Relaxed surfaces of Fe12CN2 (C2/c)

Miller indices refer to the conventional cell with roughly a = 4.4 Å, b = 8.4 Å, c = 17.6 Å, beta = 93.1°. A slab's termination, or an adsorbate's site, needn't be the most stable one. Unless it was free, the lattice is the bulk crystal's, which may come from another functional.

A (001) slab (4 C, 48 Fe and 8 N atoms, net moment 124.5 μB), relaxed in r2SCAN with the first 30 atoms held:
60
Lattice="4.7419 0 0 0.6813 7.7803 0 0 0 31.541" pbc="T T F"
N 1.148 0.824 11.524
N 3.86 4.715 11.524
Fe 2.785 0.714 12.576
Fe 3.036 3.303 12.622
Fe 0.755 4.604 12.576
Fe 1.006 7.194 12.622
Fe 0.468 2.111 12.706
Fe 3.18 6.001 12.706
Fe 1.853 2.528 14.588
Fe 4.564 6.418 14.588
Fe 1.566 0.034 14.719
Fe 4.027 1.335 14.672
Fe 4.278 3.924 14.719
Fe 1.997 5.225 14.672
N 1.173 3.814 15.771
N 3.885 7.704 15.771
Fe 2.829 3.766 16.747
Fe 0.799 7.656 16.747
Fe 0.4 2.361 16.896
Fe 3.112 6.252 16.896
Fe 2.621 1.166 17.038
Fe 0.59 5.056 17.038
C 3.557 2.57 17.998
C 1.527 6.461 17.998
Fe 1.869 2.605 18.957
Fe 4.581 6.496 18.957
Fe 1.58 0.1 19.099
Fe 4.292 3.99 19.099
Fe 4.121 1.29 19.249
Fe 2.091 5.18 19.249
N 3.931 4.606 7.267
Fe 2.838 3.462 8.145
Fe 0.859 7.346 8.089
Fe 3.155 5.96 8.234
Fe 2.705 0.644 8.269
Fe 0.55 1.914 8.344
Fe 0.639 4.493 8.336
C 3.528 2.092 9.162
C 1.476 5.936 9.177
Fe 2.368 7.374 10.214
Fe 4.438 3.447 10.282
Fe 1.939 2.278 10.41
Fe 4.614 6.2 10.388
Fe 4.223 0.929 10.537
Fe 2.197 4.802 10.529
N 1.174 3.796 20.218
N 3.893 7.691 20.24
Fe 0.335 2.392 21.284
Fe 2.82 3.669 21.301
Fe 3.068 6.27 21.292
Fe 0.786 7.56 21.345
Fe 0.517 5.078 21.422
Fe 2.526 1.173 21.454
Fe 4.054 4.259 23.282
Fe 1.898 5.573 23.322
Fe 4.308 6.823 23.347
Fe 1.392 0.285 23.38
Fe 3.926 1.687 23.358
Fe 1.641 2.936 23.376
N 0.739 1.681 24.325

A (001) slab (2 C, 24 Fe and 4 N atoms, net moment 61.6 μB), relaxed in r2SCAN with the first 14 atoms held:
30
Lattice="4.3881 0 0 2.194 4.2038 0 0 0 30.4893" pbc="T T F"
N 4.188 1.399 11.524
Fe 0.67 0.016 12.622
Fe 5.044 2.799 12.576
Fe 2.734 1.392 12.706
Fe 3.005 2.812 14.588
Fe 5.083 1.404 14.719
Fe 5.068 4.188 14.672
N 1.55 2.805 15.771
Fe 0.165 0.047 16.747
Fe 2.48 1.447 16.896
Fe 4.567 2.863 17.038
C 1.561 0.139 17.998
Fe 2.943 2.863 18.957
Fe 5.031 1.447 19.099
N 4.315 1.402 7.251
Fe 2.62 4.164 8.191
Fe 2.801 1.39 8.269
Fe 5.053 2.671 8.298
C 4.195 4.079 9.158
Fe 1.194 1.331 10.258
Fe 3.256 2.769 10.395
Fe 5.541 4.167 10.528
Fe 2.96 0.049 19.244
N 1.567 2.8 20.221
Fe 2.431 1.417 21.279
Fe 2.435 4.199 21.308
Fe 4.506 2.797 21.411
Fe 2.42 0.05 23.287
Fe 4.613 1.368 23.3
Fe 2.412 2.813 23.308

A (110) slab (6 C, 72 Fe and 12 N atoms, net moment 190.9 μB), relaxed in r2SCAN:
90
Lattice="4.7419 0 0 0.3904 17.4171 0 0 0 25.0281" pbc="T T F"
N 4.229 1.799 7.168
Fe 0.944 0.696 7.379
Fe 2.629 2.662 7.353
Fe 0.824 5.51 7.387
N 4.034 6.509 7.351
Fe 1.175 9.67 7.389
Fe 3.058 11.496 7.362
Fe 1.068 14.114 7.476
Fe 2.48 7.483 7.744
Fe 2.68 16.016 7.782
C 1.771 4.103 8.254
C 2.129 12.773 8.387
Fe 3.374 0.678 8.466
Fe 0.174 3.021 8.522
Fe 3.366 5.132 8.451
Fe 3.551 9.578 8.581
Fe 0.539 11.717 8.597
Fe 3.646 13.886 8.687
Fe 4.902 7.47 8.795
Fe 0.438 16.138 8.777
Fe 1.193 0.667 9.719
Fe 2.651 3.08 9.79
Fe 1.138 5.222 9.798
Fe 1.347 9.458 9.771
N 4.48 10.595 9.898
Fe 1.408 13.888 9.909
Fe 2.698 7.466 10.091
Fe 2.824 11.724 10.102
N 4.5 14.938 10.064
Fe 2.849 15.982 10.273
Fe 3.652 0.693 10.983
N 2.043 1.791 11.049
Fe 3.659 5.11 10.989
Fe 0.359 2.756 11.069
Fe 3.817 9.327 11.143
N 2.017 6.197 11.257
Fe 0.66 11.496 11.299
Fe 3.901 13.681 11.318
Fe 0.393 7.297 11.451
Fe 0.572 15.984 11.511
Fe 1.343 0.555 12.313
Fe 1.597 9.39 12.31
C 4.383 3.935 12.354
Fe 1.315 4.906 12.393
Fe 2.787 2.828 12.547
Fe 1.677 13.753 12.481
Fe 3.149 11.676 12.635
Fe 2.867 7.191 12.718
C 4.824 12.647 12.674
Fe 3.122 16.027 12.715
Fe 3.893 0.598 13.517
Fe 4.072 9.284 13.577
Fe 0.564 2.901 13.71
Fe 3.804 5.085 13.729
N 2.447 10.385 13.771
Fe 0.648 7.255 13.885
Fe 0.806 11.472 14.039
Fe 4.105 13.825 13.959
N 2.421 14.791 13.979
Fe 0.813 15.889 14.045
Fe 1.616 0.6 14.755
Fe 1.641 4.858 14.926
Fe 1.767 9.115 14.937
N 4.706 1.644 14.964
Fe 3.057 2.693 15.119
N 4.727 5.987 15.13
Fe 3.326 11.36 15.23
Fe 1.814 13.502 15.238
Fe 3.117 7.124 15.257
Fe 3.271 15.914 15.309
Fe 4.305 9.112 16.233
Fe 4.026 0.444 16.251
Fe 0.819 2.696 16.341
Fe 3.926 4.865 16.431
Fe 0.913 7.004 16.447
Fe 4.291 13.561 16.506
C 2.336 3.809 16.641
Fe 1.099 11.449 16.577
Fe 1.091 15.903 16.562
C 2.694 12.479 16.774
Fe 1.784 0.565 17.246
Fe 1.984 9.099 17.284
Fe 3.396 2.468 17.552
Fe 3.29 6.912 17.639
Fe 3.641 11.072 17.641
Fe 3.521 15.886 17.649
Fe 1.407 5.085 17.666
N 0.43 10.073 17.677
Fe 1.835 13.92 17.676
N 4.977 14.782 17.86

A (010) slab (6 C, 72 Fe and 12 N atoms, net moment 191.8 μB), relaxed in r2SCAN:
90
Lattice="4.3881 0 0 0.8438 17.401 0 0 0 25.4422" pbc="T T F"
N 2.38 1.982 7.049
N 2.43 6.718 7.049
Fe 0.932 0.873 7.21
Fe 3.878 7.827 7.21
Fe 4.031 11.723 7.227
Fe 1.623 14.378 7.227
Fe 3.746 3.15 7.328
Fe 1.064 5.55 7.328
Fe 1.466 9.821 7.276
Fe 4.188 16.28 7.276
C 0.633 13.051 8.195
Fe 3.275 0.982 8.476
Fe 1.628 3.082 8.5
C 0.211 4.35 8.527
Fe 3.182 5.619 8.5
Fe 1.535 7.719 8.476
Fe 1.993 11.806 8.528
Fe 3.661 14.295 8.528
Fe 3.717 9.747 8.569
Fe 1.936 16.354 8.569
Fe 1.064 1.064 9.921
Fe 3.708 3.264 9.925
Fe 1.102 5.436 9.925
Fe 3.746 7.636 9.921
Fe 4.23 12.107 9.873
Fe 1.424 13.994 9.873
Fe 1.387 9.671 9.959
N 2.849 10.839 9.959
N 2.805 15.263 9.959
Fe 4.267 16.431 9.959
Fe 3.145 0.948 11.318
N 0.225 2.124 11.302
Fe 1.603 3.389 11.327
Fe 3.207 5.312 11.327
N 4.585 6.576 11.302
Fe 1.665 7.753 11.318
Fe 3.698 9.772 11.333
Fe 1.921 11.949 11.314
Fe 3.733 14.153 11.314
Fe 1.956 16.329 11.333
C 2.827 13.051 12.637
Fe 1.088 1.032 12.699
Fe 3.808 3.107 12.735
Fe 1.002 5.594 12.735
Fe 3.722 7.669 12.699
Fe 1.51 9.732 12.743
Fe 4.23 11.807 12.708
Fe 1.424 14.294 12.708
Fe 4.144 16.369 12.743
C 2.405 4.35 12.805
Fe 3.276 1.072 14.109
Fe 1.499 3.249 14.128
Fe 3.311 5.452 14.128
Fe 1.534 7.629 14.109
Fe 3.567 9.648 14.124
N 0.647 10.825 14.14
Fe 2.025 12.089 14.116
Fe 3.629 14.013 14.116
N 5.007 15.277 14.14
Fe 2.087 16.453 14.124
Fe 0.965 0.97 15.483
N 2.427 2.138 15.484
N 2.383 6.563 15.484
Fe 3.845 7.73 15.483
Fe 1.486 9.765 15.521
Fe 4.13 11.965 15.517
Fe 1.524 14.137 15.517
Fe 4.167 16.337 15.521
Fe 3.808 3.407 15.569
Fe 1.002 5.294 15.569
Fe 3.295 1.047 16.873
Fe 1.571 3.106 16.915
Fe 3.239 5.595 16.915
Fe 1.515 7.654 16.873
Fe 2.05 11.782 16.942
C 0.633 13.051 16.915
Fe 3.604 14.32 16.942
Fe 3.697 9.682 16.966
Fe 1.957 16.419 16.966
C 0.211 4.35 17.247
Fe 4.168 11.851 18.114
Fe 1.485 14.251 18.114
Fe 1.044 1.121 18.167
Fe 3.609 3.023 18.215
Fe 1.201 5.678 18.215
Fe 3.766 7.58 18.167
Fe 1.354 9.574 18.232
Fe 4.3 16.528 18.232
N 2.802 10.683 18.393
N 2.852 15.419 18.393

A (11-1) slab (6 C, 72 Fe and 12 N atoms, net moment 189 μB), relaxed in r2SCAN:
90
Lattice="4.7419 0 0 -1.6399 17.6824 0 0 0 25.7451" pbc="T T F"
N 1.583 2.198 7.191
Fe 0.017 3.15 7.212
Fe 3.029 1.129 7.622
N 1.941 11.159 7.702
C 3.858 4.68 7.843
Fe 2.098 7.78 7.875
Fe 0.296 12.026 7.918
Fe 3.361 10.009 8.044
Fe 0.828 5.588 8.055
Fe 2.354 3.58 8.259
Fe 2.68 16.766 8.421
Fe 1.15 14.69 8.555
Fe 0.687 1.327 8.666
Fe -0.094 8.08 8.828
Fe 2.743 12.343 8.869
Fe 3.193 5.939 9.062
Fe 1.11 10.127 9.183
Fe 0.447 17.114 9.347
Fe -0.001 3.827 9.548
Fe -1.032 14.885 9.731
Fe 3.226 1.518 9.929
C 2.193 13.776 9.919
Fe 0.495 12.804 10.153
N 4.013 7.21 10.329
Fe 2.37 8.309 10.263
Fe 0.9 6.18 10.369
Fe 3.646 10.514 10.43
Fe 2.366 3.868 10.798
N -0.221 16.216 10.871
Fe 2.866 17.267 10.866
N 4.038 2.888 11.02
Fe 1.433 15.194 10.977
Fe 0.936 1.816 11.157
Fe 0.103 8.547 11.516
N -0.234 11.836 11.594
Fe 2.885 12.977 11.581
Fe 3.311 6.225 11.716
Fe 1.384 10.705 11.687
C 1.646 5.273 11.873
Fe 0.583 17.525 12.084
Fe 0.047 4.229 12.264
Fe -0.809 15.211 12.346
Fe 3.364 1.94 12.499
Fe 2.647 8.877 12.669
Fe 0.694 13.032 12.788
Fe 1.059 6.724 12.957
Fe -0.894 10.879 13.076
Fe 0.029 0.134 13.246
Fe 2.562 4.546 13.399
Fe 1.706 15.527 13.481
Fe 1.17 2.231 13.661
C 0.107 14.483 13.872
Fe 3.184 13.531 14.029
Fe 0.369 9.052 14.058
Fe 3.61 6.779 14.164
N 1.987 7.92 14.151
Fe 1.65 11.209 14.229
Fe 2.457 0.258 14.588
N 2.457 16.868 14.725
Fe 0.32 4.562 14.768
Fe 3.629 2.489 14.88
N 1.974 3.54 14.874
Fe -0.613 15.889 14.947
Fe 2.849 9.242 15.315
N 2.482 12.546 15.416
Fe 0.853 13.576 15.377
Fe -0.617 11.447 15.482
Fe 1.258 6.952 15.592
Fe 0.167 0.556 15.816
C -0.44 5.98 15.826
Fe 2.785 4.871 16.014
Fe 1.754 15.929 16.197
Fe 1.306 2.642 16.398
Fe 0.643 9.63 16.562
Fe 3.302 13.817 16.683
Fe 3.751 7.413 16.876
Fe 1.847 11.676 16.918
Fe 2.705 0.747 17.079
Fe 0.603 5.066 17.19
Fe 3.814 2.99 17.324
Fe -0.601 16.176 17.486
Fe 3.133 9.747 17.701
Fe 0.925 14.168 17.69
Fe 1.457 7.73 17.827
Fe -0.345 11.977 17.87
C 2.637 15.077 17.902
N -0.189 8.597 18.043
Fe 0.364 0.945 18.123
Fe 1.736 16.607 18.533
N 0.17 17.558 18.554

A (112) slab (6 C, 72 Fe and 12 N atoms, net moment 190.3 μB), relaxed in r2SCAN with the first 38 atoms held:
90
Lattice="4.7419 0 0 -0.2908 19.3786 0 0 0 25.0558" pbc="T T F"
Fe 1.667 8.738 10.506
Fe 3.749 18.28 10.485
Fe 3.097 1.491 10.577
Fe 0.552 11.187 10.563
Fe 4.052 13.343 10.928
Fe 2.998 15.924 10.933
Fe 1.784 3.489 10.968
Fe 0.817 6.044 11
N 2.415 14.239 11.49
Fe 0.829 0.889 11.701
Fe 3.12 10.738 11.671
Fe 4.096 8.255 11.833
Fe 1.497 17.963 11.794
Fe 3.358 5.386 12.002
Fe 0.759 15.094 11.963
Fe 4.316 3.082 12.095
Fe 1.735 12.611 12.125
N 2.44 9.11 12.306
Fe 3.362 0.482 12.828
Fe 4.038 17.305 12.797
Fe 1.857 7.425 12.863
Fe 0.803 10.006 12.868
Fe 2.049 2.479 13.22
Fe 4.303 12.162 13.233
Fe 1.106 5.069 13.312
Fe 3.188 14.611 13.29
N 2.404 18.23 13.468
C 0.031 15.691 13.587
C 2.794 5.946 13.702
N 0.42 3.407 13.821
Fe 4.379 7.026 13.999
Fe 1.719 16.568 13.978
Fe 3.264 9.475 14.056
Fe 0.776 19.158 14.07
Fe 2.022 11.631 14.422
Fe 0.967 14.212 14.426
Fe 4.495 1.777 14.462
Fe 3.529 4.332 14.493
Fe 2.515 12.826 7.313
Fe 1.295 14.951 7.73
N -0.235 15.963 7.96
Fe 3.743 0.157 8.295
Fe 2.847 2.505 8.319
Fe 0.376 12.511 8.285
Fe 1.46 9.994 8.419
Fe 2.992 16.861 8.488
Fe 1.279 7.448 8.585
N 4.492 10.81 8.643
Fe 3.682 14.424 8.631
Fe 1.413 4.608 8.758
Fe 0.595 2.237 9.239
Fe 3.84 9.173 9.292
Fe 2.891 11.705 9.385
Fe 1.413 19.128 9.432
Fe 3.984 4.121 9.797
Fe 3.177 6.778 9.834
Fe 1.562 13.833 9.812
Fe 0.497 16.351 9.757
N 0.055 0.558 9.893
C 0.07 7.654 10.038
C 2.053 17.436 10.025
N 2.459 5.149 10.287
N 0.351 12.513 14.969
Fe 3.267 18.601 15.143
Fe 1.153 8.943 15.172
Fe 2.036 6.571 15.339
Fe 4.165 16.22 15.282
Fe 2.327 1.362 15.544
Fe 1.315 3.707 15.512
Fe 3.427 13.405 15.508
Fe 4.454 10.875 15.676
N 0.396 7.387 15.932
Fe 3.561 8.417 16.164
Fe 1.068 18.024 16.288
Fe 4.586 5.677 16.358
Fe 1.939 15.537 16.396
Fe 2.232 10.564 16.635
Fe 1.198 12.933 16.66
Fe 0.016 0.759 16.752
Fe 3.892 3.252 16.804
N 0.368 16.5 17.113
Fe 2.348 5.086 17.168
Fe 3.497 17.528 17.247
C 2.617 13.931 17.341
Fe 4.277 14.848 17.325
C 0.603 4.284 17.404
N 3.185 1.705 17.529
Fe 1.539 2.633 17.642
Fe 3.659 12.327 17.673
Fe 2.358 0.102 17.76

A (11-2) slab (6 C, 72 Fe and 12 N atoms, net moment 190.8 μB), relaxed in r2SCAN with the first 32 atoms held:
90
Lattice="4.7419 0 0 1.0717 18.7683 0 0 0 24.5406" pbc="T T F"
Fe 4.096 17.165 10.257
Fe 1.605 12.449 10.677
Fe 2.192 0.867 10.833
Fe 3.375 2.981 10.816
Fe 5.127 10.257 10.847
N 2.014 9.19 11.136
Fe 2.607 5.762 11.16
Fe 5.559 15.069 11.347
Fe 3.648 8.072 11.376
N 2.45 13.951 11.586
Fe 1.857 17.379 11.563
Fe 4.759 1.392 11.907
Fe 1.201 3.506 11.89
Fe 4.079 12.884 11.876
Fe 2.86 10.692 12.046
Fe 0.369 5.976 12.466
Fe 3.358 15.376 12.506
Fe 4.379 17.958 12.618
Fe 1.328 8.46 12.713
N 2.024 5.052 12.787
Fe 3.662 4.036 13.079
C 4.382 7.583 13.105
Fe 0.65 11.259 13.101
Fe 1.784 13.34 13.228
C 2.794 17.015 13.224
Fe 2.443 1.794 13.251
N 4.08 0.778 13.543
Fe 1.106 16.139 13.616
Fe 2.798 6.64 13.712
Fe 3.818 9.223 13.824
Fe 2.066 18.623 13.864
Fe 4.316 13.907 14.283
Fe 0.771 1.596 7.28
N 4.078 7.813 7.429
Fe 2.44 8.738 7.425
Fe 3.569 10.989 7.371
Fe 5.283 18.205 7.409
Fe 0.408 4.124 7.614
N 4.583 12.538 7.727
Fe 0.741 6.706 7.95
Fe 2.905 13.491 7.958
Fe 3.845 16.132 7.996
Fe 3.224 1.985 8.291
Fe 1.319 11.423 8.295
Fe 3.093 18.634 8.294
Fe 4.861 9.206 8.456
Fe 5.363 13.912 8.779
Fe 2.36 4.459 8.913
N 4.013 3.586 9.041
Fe 3.309 7.015 9.028
Fe 1.647 16.555 9.051
Fe 0.936 2.535 9.532
C 1.662 6.093 9.472
Fe 2.673 9.806 9.52
Fe 3.874 11.92 9.603
C 4.868 15.545 9.555
Fe 4.451 0.345 9.7
Fe 3.164 14.676 9.996
N 2.434 18.097 9.955
Fe 4.779 5.136 10.108
Fe 1.092 7.737 10.248
Fe 0.149 2.323 14.398
Fe 1.335 4.443 14.402
Fe 3.114 11.705 14.408
Fe 0.557 7.173 14.783
N 4.729 10.642 14.751
Fe 3.6 16.51 14.841
Fe 1.649 9.521 14.972
Fe 3.411 0.131 15.18
N 5.207 15.406 15.337
Fe 2.068 14.356 15.395
Fe 3.915 5.058 15.489
Fe 0.893 12.129 15.548
Fe 2.699 2.87 15.613
Fe 3.104 7.554 16.074
Fe 1.331 16.955 16.091
Fe 1.082 0.617 16.381
Fe 1.58 5.615 16.41
Fe 3.946 10.015 16.352
Fe 0.382 3.149 16.611
N 4.614 6.504 16.609
Fe 3.334 12.525 16.667
Fe 3.958 14.977 16.704
Fe 0.793 8.128 17.004
C 2.408 9.107 16.979
Fe 3.649 17.508 17.039
C 5.369 18.396 17.048
N 1.825 2.168 17.205
Fe 3.417 1.274 17.319
Fe 1.535 10.739 17.324
